Relaxed structures: Pmmn TaNi3(001) on P4/nmm BiOF(001)

4 cells of TaNi3(001) on 6 of BiOF(001), with [100] along [120]; the film is strained by +3.5% and −4.8% in the plane and +0.9% along its normal. The learned potential PET-MAD placed the film on the substrate, for up to three pairs of terminations. DFT then relaxed up to 6 Å on each side of the interface, with the rest of the substrate held and the rest of the film rigid, and the same atoms of each slab alone.

The interface (36 Bi, 36 F, 72 Ni, 36 O and 24 Ta atoms), relaxed in r2SCAN+rVV10:
204
Lattice="3.7289 7.4578 0 -7.4578 7.4578 0 0 0 44.8" pbc="T T F"
F -1.728 3.902 7.148
F -5.457 7.631 7.148
F -1.728 7.631 7.148
F 2.001 7.631 7.148
F -5.457 11.36 7.148
F -1.728 11.36 7.148
Bi -0.102 1.746 7.972
Bi -3.831 5.475 7.972
Bi -0.102 5.475 7.972
Bi -3.831 9.204 7.972
Bi -0.102 9.204 7.972
Bi -3.831 12.933 7.972
O -0.016 3.707 9.279
O -1.885 5.576 9.28
O 1.844 5.576 9.28
O -3.744 7.436 9.279
O -0.016 7.436 9.279
O 3.713 7.436 9.279
O -5.614 9.305 9.28
O -1.885 9.305 9.28
O 1.844 9.305 9.28
O -3.744 11.164 9.279
O -0.016 11.164 9.279
O -1.885 13.034 9.28
Bi -1.91 3.669 10.568
Bi 1.819 3.669 10.568
Bi -5.639 7.398 10.568
Bi -1.91 7.398 10.568
Bi 1.819 7.398 10.568
Bi -1.91 11.127 10.568
F 0.049 1.938 11.441
F -3.68 5.666 11.441
F 0.049 5.666 11.441
F -3.68 9.395 11.441
F 0.049 9.395 11.441
F -3.68 13.124 11.441
F -1.864 3.729 13.322
F 1.864 3.729 13.322
F -5.593 7.458 13.322
F -1.864 7.458 13.322
F 1.864 7.458 13.322
F -1.864 11.187 13.322
Bi 0 1.864 14.171
Bi -3.729 5.593 14.171
Bi 0 5.593 14.171
Bi -3.729 9.322 14.171
Bi 0 9.322 14.171
Bi -3.729 13.051 14.171
O 0 0 15.469
O -1.864 1.864 15.469
O -3.729 3.729 15.469
O 0 3.729 15.469
O -5.593 5.593 15.469
O -1.864 5.593 15.469
O 1.864 5.593 15.469
O -3.729 7.458 15.469
O 0 7.458 15.469
O -5.593 9.322 15.469
O -1.864 9.322 15.469
O -3.729 11.187 15.469
Bi -1.864 3.729 16.766
Bi 1.864 3.729 16.766
Bi -5.593 7.458 16.766
Bi -1.864 7.458 16.766
Bi 1.864 7.458 16.766
Bi -1.864 11.187 16.766
F 0 1.864 17.616
F -3.729 5.593 17.616
F 0 5.593 17.616
F -3.729 9.322 17.616
F 0 9.322 17.616
F -3.729 13.051 17.616
F -1.77 3.631 19.482
F 1.834 3.714 19.517
F -5.56 7.47 19.515
F -1.953 7.55 19.482
F 1.909 7.462 19.5
F -1.905 11.186 19.498
Bi 0.003 9.319 20.346
Bi -0.007 1.84 20.359
Bi -3.746 5.625 20.35
Bi 0.02 5.558 20.352
Bi -3.72 9.341 20.356
Bi -3.726 13.046 20.367
O -3.707 3.73 21.606
O -1.863 5.591 21.574
O -0.02 7.453 21.609
O -1.867 9.345 21.643
O 1.87 9.292 21.646
O -0.008 3.703 21.664
O -5.575 5.602 21.668
O 1.849 5.578 21.67
O -3.716 7.48 21.662
O -5.59 9.319 21.7
O -3.737 11.233 21.677
O -3.718 14.861 21.676
Bi -1.878 3.747 22.912
Bi -1.848 7.436 22.913
Bi -5.589 7.467 22.965
Bi 1.851 7.467 22.951
Bi -5.593 11.17 22.966
Bi -1.846 11.171 22.95
F -3.431 5.546 23.677
F -0.293 5.635 23.679
F -0.009 9.32 23.713
F 0.046 1.491 23.77
F -3.766 9.683 23.766
F -3.724 13.044 24.083
Ni -0.205 0.575 25.687
Ni 1.605 4.148 25.747
Ni -0.656 5.16 25.687
Ni -3.059 6.005 25.688
Ni -5.32 7.017 25.747
Ni -3.509 10.59 25.685
Ni 1.142 8.845 25.761
Ni -1.123 9.776 25.756
Ta -3.721 13.04 26.334
Ni -0.473 2.864 26.442
Ni 1.431 6.53 26.416
Ni -3.241 8.301 26.442
Ni -1.416 12.092 26.413
Ta -5.586 9.311 26.643
Ta -2.794 3.732 26.658
Ta -0.92 7.433 26.658
Ta 0.48 4.666 27.895
Ta -4.193 6.498 27.895
Ta 2.343 8.384 27.866
Ta -2.327 10.238 27.864
Ni -6.55 7.402 28.02
Ni -4.621 11.22 28.019
Ni -1.857 5.582 28.084
Ni 0.008 9.311 28.114
Ni 0.714 2.315 28.801
Ni -1.625 3.253 28.822
Ni -3.964 4.177 28.815
Ni 2.597 6.052 28.763
Ni 0.251 6.987 28.816
Ni -2.089 7.911 28.822
Ni -4.427 8.849 28.8
Ni -2.581 12.57 28.763
Ni -0.231 0.457 30.194
Ni 1.647 4.194 30.191
Ni -0.681 5.112 30.21
Ni -3.032 6.053 30.21
Ni -5.36 6.97 30.191
Ni 1.185 8.837 30.214
Ni -1.169 9.785 30.214
Ni -3.482 10.707 30.193
Ni -0.459 2.785 30.954
Ni 1.406 6.514 30.954
Ni -3.255 8.378 30.954
Ni -1.391 12.107 30.954
Ta -2.788 3.718 31.092
Ta -0.924 7.447 31.092
Ta -5.585 9.311 31.092
Ta -3.721 13.04 31.092
Ta 0.474 4.649 32.44
Ta -4.187 6.514 32.44
Ta 2.338 8.378 32.44
Ta -2.323 10.243 32.44
Ni -1.858 5.583 32.577
Ni -6.519 7.447 32.577
Ni 0.007 9.312 32.577
Ni -4.654 11.176 32.577
Ni 0.715 2.314 33.321
Ni -1.632 3.26 33.32
Ni -3.946 4.178 33.321
Ni 2.579 6.043 33.321
Ni 0.232 6.988 33.32
Ni -2.082 7.907 33.321
Ni -4.429 8.853 33.32
Ni -2.565 12.582 33.32
Ni -0.233 0.462 34.73
Ni 1.631 4.191 34.73
Ni -0.68 5.111 34.729
Ni -3.03 6.055 34.73
Ni -5.341 6.976 34.729
Ni 1.184 8.84 34.729
Ni -1.166 9.784 34.73
Ni -3.477 10.704 34.729
Ni -0.459 2.785 35.44
Ni 1.406 6.514 35.44
Ni -3.255 8.379 35.44
Ni -1.391 12.108 35.44
Ta -2.788 3.718 35.629
Ta -0.924 7.447 35.629
Ta -5.585 9.312 35.629
Ta -3.721 13.041 35.629
Ta 0.474 4.648 36.939
Ta -4.187 6.513 36.939
Ta 2.339 8.377 36.939
Ta -2.322 10.242 36.939
Ni -1.857 5.582 37.101
Ni -6.518 7.446 37.101
Ni 0.008 9.311 37.101
Ni -4.654 11.175 37.101
Ni 0.724 2.314 37.781
Ni -1.641 3.253 37.781
Ni -3.937 4.178 37.781
Ni 2.588 6.043 37.781
Ni 0.223 6.982 37.781
Ni -2.073 7.907 37.781
Ni -4.438 8.847 37.781
Ni -2.574 12.575 37.781

The strained slab of Pmmn TaNi3(001) alone (72 Ni and 24 Ta atoms), relaxed in r2SCAN+rVV10:
96
Lattice="3.7289 7.4578 0 -7.4578 7.4578 0 0 0 25.6" pbc="T T F"
Ni -0.226 0.448 6.75
Ni 1.638 4.176 6.75
Ni -0.689 5.113 6.75
Ni -3.023 6.041 6.75
Ni -5.35 6.977 6.75
Ni 1.176 8.842 6.75
Ni -1.158 9.77 6.75
Ni -3.486 10.706 6.75
Ni -0.458 2.78 7.395
Ni 1.407 6.509 7.394
Ni -3.254 8.373 7.395
Ni -1.39 12.103 7.394
Ta -2.788 3.712 7.645
Ta -0.923 7.441 7.645
Ta -5.585 9.306 7.645
Ta -3.72 13.035 7.645
Ta 0.475 4.644 8.886
Ta -4.186 6.509 8.886
Ta 2.339 8.373 8.886
Ta -2.322 10.238 8.886
Ni -1.856 5.577 9.132
Ni -6.517 7.441 9.133
Ni 0.009 9.306 9.133
Ni -4.652 11.17 9.133
Ni 0.711 2.318 9.832
Ni -1.626 3.242 9.832
Ni -3.95 4.182 9.832
Ni 2.576 6.047 9.832
Ni 0.239 6.971 9.832
Ni -2.085 7.911 9.832
Ni -4.423 8.835 9.832
Ni -2.558 12.564 9.832
Ni -0.234 0.459 11.236
Ni 1.631 4.188 11.237
Ni -0.681 5.101 11.236
Ni -3.03 6.052 11.236
Ni -5.342 6.966 11.237
Ni 1.184 8.83 11.237
Ni -1.166 9.781 11.237
Ni -3.478 10.695 11.237
Ni -0.458 2.779 11.99
Ni 1.407 6.508 11.99
Ni -3.254 8.373 11.99
Ni -1.39 12.102 11.99
Ta -2.788 3.712 12.127
Ta -0.923 7.441 12.127
Ta -5.584 9.306 12.127
Ta -3.72 13.035 12.127
Ta 0.475 4.644 13.475
Ta -4.186 6.509 13.475
Ta 2.339 8.373 13.475
Ta -2.322 10.237 13.475
Ni -1.857 5.577 13.612
Ni -6.518 7.442 13.612
Ni 0.008 9.306 13.612
Ni -4.653 11.171 13.612
Ni 0.715 2.308 14.356
Ni -1.631 3.254 14.355
Ni -3.946 4.173 14.356
Ni 2.58 6.037 14.356
Ni 0.233 6.983 14.355
Ni -2.081 7.902 14.356
Ni -4.428 8.848 14.355
Ni -2.564 12.576 14.355
Ni -0.233 0.456 15.766
Ni 1.632 4.185 15.766
Ni -0.679 5.106 15.764
Ni -3.029 6.05 15.766
Ni -5.34 6.97 15.764
Ni 1.185 8.835 15.764
Ni -1.165 9.778 15.766
Ni -3.476 10.699 15.764
Ni -0.458 2.78 16.475
Ni 1.407 6.509 16.475
Ni -3.254 8.373 16.475
Ni -1.39 12.102 16.475
Ta -2.788 3.713 16.665
Ta -0.923 7.442 16.665
Ta -5.584 9.306 16.665
Ta -3.72 13.035 16.665
Ta 0.475 4.643 17.974
Ta -4.186 6.508 17.974
Ta 2.34 8.372 17.974
Ta -2.322 10.236 17.974
Ni -1.856 5.576 18.137
Ni -6.517 7.441 18.137
Ni 0.009 9.305 18.137
Ni -4.653 11.17 18.137
Ni 0.725 2.309 18.816
Ni -1.641 3.248 18.816
Ni -3.936 4.173 18.816
Ni 2.589 6.037 18.816
Ni 0.224 6.977 18.816
Ni -2.072 7.902 18.816
Ni -4.437 8.841 18.816
Ni -2.573 12.57 18.816
